Relaxed surfaces of MgAl6As4Te4 (F-43m)

Miller indices refer to the conventional cell with roughly a = 11.7 Å. A slab's termination, or an adsorbate's site, needn't be the most stable one. Unless it was free, the lattice is the bulk crystal's, which may come from another functional.

A (110) slab (18 Al, 12 As, 3 Mg and 12 Te atoms), relaxed in r2SCAN with the first 15 atoms held:
45
Lattice="8.305 0 0 0 11.745 0 0 0 24.8219" pbc="T T F"
Al 1.973 8.809 11.33
Al 6.332 8.809 11.33
Te 4.152 10.362 11.312
As 0 10.258 11.406
Al 2.18 2.936 11.537
Al 6.125 2.936 11.537
As 4.152 4.385 11.46
Te 0 4.49 11.554
Mg 0 0 13.509
Al 4.152 0.146 13.509
As 2.103 1.487 13.509
As 6.202 1.487 13.509
Al 4.152 5.726 13.509
Te 1.956 7.255 13.509
Te 6.349 7.255 13.509
Te 4.152 9.964 6.608
As 4.152 4.477 6.923
Te 0 4.595 7.091
As 0 10.438 7.095
Al 1.968 9.139 7.733
Al 6.337 9.139 7.733
Al 2.255 3.347 7.773
Al 6.05 3.347 7.773
Te 2.214 1.314 9.341
Te 6.091 1.314 9.341
Mg 4.152 5.806 9.27
As 2.073 7.358 9.337
As 6.232 7.358 9.337
Al 0 11.516 9.31
Al 0 6.096 9.42
Te 0 4.434 15.431
As 4.152 4.358 15.533
Al 2.188 2.897 15.557
Al 6.117 2.897 15.557
As 0 10.2 15.565
Te 4.152 10.406 15.723
Al 2.016 8.802 15.806
Al 6.289 8.802 15.806
Al 0 0.347 17.051
Al 0 6.485 17.152
Mg 4.152 6.261 17.262
Te 2.168 1.482 17.728
Te 6.137 1.482 17.728
As 2.013 7.521 17.819
As 6.292 7.521 17.819

A (110) slab (18 Al, 12 As, 3 Mg and 12 Te atoms), relaxed in r2SCAN:
45
Lattice="8.305 0 0 0 11.745 0 0 0 26.7239" pbc="T T F"
Te 4.152 9.855 6.475
As 0 10.502 7.004
Al 1.945 9.265 7.67
Al 6.36 9.265 7.67
Te 2.184 1.375 9.068
Te 6.121 1.375 9.068
As 2.065 7.384 9.225
As 6.24 7.384 9.225
Al 0 11.728 9.212
Mg 4.152 5.956 9.517
Al 0 6.309 9.748
Te 4.152 10.361 11.122
As 0 10.204 11.227
Al 2.206 2.698 11.264
Al 6.099 2.698 11.264
As 4.152 4.212 11.315
Al 1.998 8.815 11.285
Al 6.307 8.815 11.285
Te 0 4.327 11.377
Al 4.152 0.138 13.362
As 2.087 1.433 13.362
As 6.218 1.433 13.362
Al 4.152 5.552 13.362
Te 1.98 7.149 13.362
Te 6.325 7.149 13.362
Mg 0 11.655 13.362
Te 0 4.327 15.347
As 4.152 4.212 15.409
Al 1.998 8.815 15.439
Al 6.307 8.815 15.439
Al 2.206 2.698 15.46
Al 6.099 2.698 15.46
As 0 10.204 15.497
Te 4.152 10.361 15.602
Al 0 6.309 16.976
Mg 4.152 5.956 17.207
As 2.065 7.384 17.499
As 6.24 7.384 17.499
Al 0 11.728 17.512
Te 2.184 1.375 17.656
Te 6.121 1.375 17.656
Al 1.945 9.265 19.054
Al 6.36 9.265 19.054
As 0 10.502 19.72
Te 4.152 9.855 20.249

A (100) slab (24 Al, 16 As, 4 Mg and 16 Te atoms), relaxed in r2SCAN with the first 22 atoms held:
60
Lattice="8.305 0 0 0 16.61 0 0 0 26.065" pbc="T T F"
As 4.152 2.049 11.545
As 4.152 6.256 11.545
As 4.152 10.354 11.545
As 4.152 14.561 11.545
Te 0 1.956 11.65
Te 0 6.349 11.65
Te 0 10.261 11.65
Te 0 14.654 11.65
Al 4.152 0 12.886
Al 4.152 8.305 12.886
Mg 4.152 4.152 13.033
Mg 4.152 12.457 13.033
Al 0 4.152 13.179
Al 0 12.457 13.179
Te 1.956 0 14.415
Te 6.349 0 14.415
Te 1.956 8.305 14.415
Te 6.349 8.305 14.415
As 2.049 4.152 14.52
As 6.256 4.152 14.52
As 2.049 12.457 14.52
As 6.256 12.457 14.52
Mg 0 2.302 8.241
Te 2.109 12.446 8.431
Te 6.196 12.446 8.431
Te 2.201 4.043 8.49
Te 6.104 4.043 8.49
As 1.981 8.316 8.643
As 6.324 8.316 8.643
As 1.966 0.013 8.665
As 6.339 0.013 8.665
Al 4.152 8.388 9.53
Al 4.152 16.511 9.574
Al 2.085 6.311 10.047
Al 6.22 6.311 10.047
Al 2.075 10.402 10.027
Al 6.23 10.402 10.027
Al 2.023 14.451 9.997
Al 6.282 14.451 9.997
Al 2.176 2 10.127
Al 6.129 2 10.127
Al 2.151 2.192 16.085
Al 6.154 2.192 16.085
Al 2.097 6.294 16.108
Al 6.208 6.294 16.108
Al 2.102 10.327 16.1
Al 6.203 10.327 16.1
Al 2.153 14.411 16.086
Al 6.152 14.411 16.086
Al 0 4.264 16.222
Al 0 12.347 16.211
Mg 0 0 16.454
As 0 6.27 17.417
As 0 10.336 17.402
As 0 2.244 17.524
As 0 14.365 17.52
Te 4.152 6.165 17.637
Te 4.152 10.437 17.637
Te 4.152 2.081 17.671
Te 4.152 14.54 17.672

A (210) slab (24 Al, 16 As, 4 Mg and 16 Te atoms), relaxed in r2SCAN with the first 27 atoms held:
60
Lattice="11.745 0 0 -5.8725 13.1314 0 0 0 27.1894" pbc="T T F"
As 4.385 0.631 11.633
Te 10.362 0.771 11.587
As 1.487 7.214 11.6
Te 7.255 7.26 11.739
Al 2.936 5.318 12.151
Al -0.146 11.818 12.282
Al 6.019 11.818 12.282
Al 8.809 5.187 12.413
Te 1.383 3.245 12.824
As -1.487 9.874 12.93
As 7.36 3.291 12.964
Te 4.49 9.734 12.976
Al 2.936 1.182 13.529
Mg 0 7.879 13.595
Al 8.809 1.444 13.66
Te 4.49 6.024 14.213
As -4.385 12.466 14.226
As -1.487 5.884 14.26
Te 1.383 12.513 14.366
Al -2.936 10.571 14.777
Al -0.146 3.939 14.908
Al 6.019 3.939 14.908
Al 2.936 10.44 15.039
Te 7.255 8.497 15.45
Te 4.49 1.855 15.603
As 10.258 1.995 15.556
As 1.487 8.544 15.59
As 1.079 5.89 7.714
Te 1.713 1.654 8.322
Te -1.643 8.691 8.829
Al 2.141 4.096 8.869
As 4.183 8.756 9.018
Al 2.485 7.029 9.219
Al -0.403 6.57 9.639
As 4.233 4.777 10.095
Al 5.36 6.98 10.092
Te 1.36 11.156 10.121
Mg 4.193 11.574 10.065
Al 2.533 0.073 10.173
As -4.64 11.154 10.19
Te -1.656 4.455 10.283
Al -2.93 9.402 10.943
Al 2.773 9.197 11.075
Mg 5.573 2.849 11.269
Mg 5.684 13.008 16.026
Al 2.784 6.387 16.2
Al 8.865 6.318 16.27
Te -1.622 11.39 16.82
Al 8.411 2.651 17.006
Te 1.336 4.419 16.958
As 7.162 4.68 16.96
As 4.298 11.071 16.996
Al 5.279 8.815 17.054
Al -0.371 9.273 17.49
Al 2.433 8.635 18.044
As 4.194 7.023 18.169
Te -1.585 7.172 18.331
Al 2.259 11.693 18.303
Te 7.634 0.995 18.811
As 1.079 9.959 19.435

A (331) slab (24 Al, 16 As, 4 Mg and 16 Te atoms), relaxed in r2SCAN with the first 30 atoms held:
60
Lattice="8.305 0 0 4.1525 18.1003 0 0 0 24.1255" pbc="T T F"
As 2.049 8.116 9.854
As 6.256 8.116 9.854
As 4.152 17.135 9.889
Te 8.305 17.258 9.957
Mg 4.152 6.669 10.196
Al 8.305 6.811 10.162
Al 6.125 15.742 10.296
Al 10.485 15.742 10.296
Te 4.152 11.487 11.069
Te 2.197 2.299 11.226
Te 6.108 2.299 11.226
As 8.305 11.407 11.184
Al 6.332 9.979 11.442
Al 10.278 9.979 11.442
Al 8.305 0.81 11.576
As 6.202 14.784 12.549
As 10.408 14.784 12.549
As 4.152 5.704 12.584
Te 8.305 5.827 12.651
Mg 8.305 13.337 12.89
Al 4.152 13.48 12.857
Al 2.18 4.311 12.991
Al 6.125 4.311 12.991
Te 4.152 0.055 13.764
Te 6.349 8.967 13.92
Te 10.261 8.967 13.92
As 4.152 18.076 13.879
Al 6.125 16.648 14.137
Al 10.485 16.648 14.137
Al 4.152 7.479 14.271
Te 4.152 10.147 6.712
As 2.128 1.64 6.987
As 6.177 1.64 6.987
As 8.305 10.711 7.059
Mg 8.305 0.538 7.804
Al 4.152 0.808 7.841
Al 6.356 9.568 7.921
Al 10.254 9.568 7.921
Te 8.305 4.925 8.324
As 4.152 4.849 8.447
Te 6.157 13.886 8.454
Te 10.453 13.886 8.454
Al 2.259 3.413 8.612
Al 6.046 3.413 8.612
Al 8.305 12.425 8.874
Al 6.255 11.452 14.621
Al 10.355 11.452 14.621
Al 4.152 2.269 15.046
Mg 8.305 2.04 15.25
As 2.105 3.455 15.356
As 6.2 3.455 15.356
Te 4.152 12.703 15.511
As 8.305 12.332 15.557
Al 8.305 14.687 16.205
Al 2.206 5.643 16.379
Al 6.099 5.643 16.379
Te 6.123 15.843 16.645
Te 10.487 15.843 16.645
As 4.152 7.029 16.723
Te 8.305 6.623 17.291

A (331) slab (24 Al, 16 As, 4 Mg and 16 Te atoms), relaxed in r2SCAN with the first 30 atoms held:
60
Lattice="8.305 0 0 4.1525 18.1003 0 0 0 24.1255" pbc="T T F"
As 2.049 8.116 9.854
As 6.256 8.116 9.854
As 4.152 17.135 9.889
Te 8.305 17.258 9.957
Mg 4.152 6.669 10.196
Al 8.305 6.811 10.162
Al 6.125 15.742 10.296
Al 10.485 15.742 10.296
Te 4.152 11.487 11.069
Te 2.197 2.299 11.226
Te 6.108 2.299 11.226
As 8.305 11.407 11.184
Al 6.332 9.979 11.442
Al 10.278 9.979 11.442
Al 8.305 0.81 11.576
As 6.202 14.784 12.549
As 10.408 14.784 12.549
As 4.152 5.704 12.584
Te 8.305 5.827 12.651
Mg 8.305 13.337 12.89
Al 4.152 13.48 12.857
Al 2.18 4.311 12.991
Al 6.125 4.311 12.991
Te 4.152 0.055 13.764
Te 6.349 8.967 13.92
Te 10.261 8.967 13.92
As 4.152 18.076 13.879
Al 6.125 16.648 14.137
Al 10.485 16.648 14.137
Al 4.152 7.479 14.271
Te 4.152 10.227 6.763
As 2.126 1.64 6.983
As 6.179 1.64 6.983
As 8.305 10.721 7.061
Mg 8.305 0.54 7.806
Al 4.152 0.807 7.835
Al 6.358 9.594 7.934
Al 10.252 9.594 7.934
Te 8.305 4.923 8.325
As 4.152 4.853 8.444
Te 6.121 13.856 8.498
Te 10.489 13.856 8.498
Al 2.258 3.412 8.606
Al 6.047 3.412 8.606
Al 8.305 12.464 8.864
Al 6.258 11.432 14.661
Al 10.352 11.432 14.661
Al 4.152 2.268 15.052
Mg 8.305 2.036 15.255
As 2.104 3.451 15.36
As 6.201 3.451 15.36
Te 4.152 12.71 15.516
As 8.305 12.345 15.568
Al 8.305 14.698 16.227
Al 2.205 5.632 16.39
Al 6.1 5.632 16.39
As 4.152 7.017 16.724
Te 6.111 15.843 16.653
Te 10.499 15.843 16.653
Te 8.305 6.648 17.261
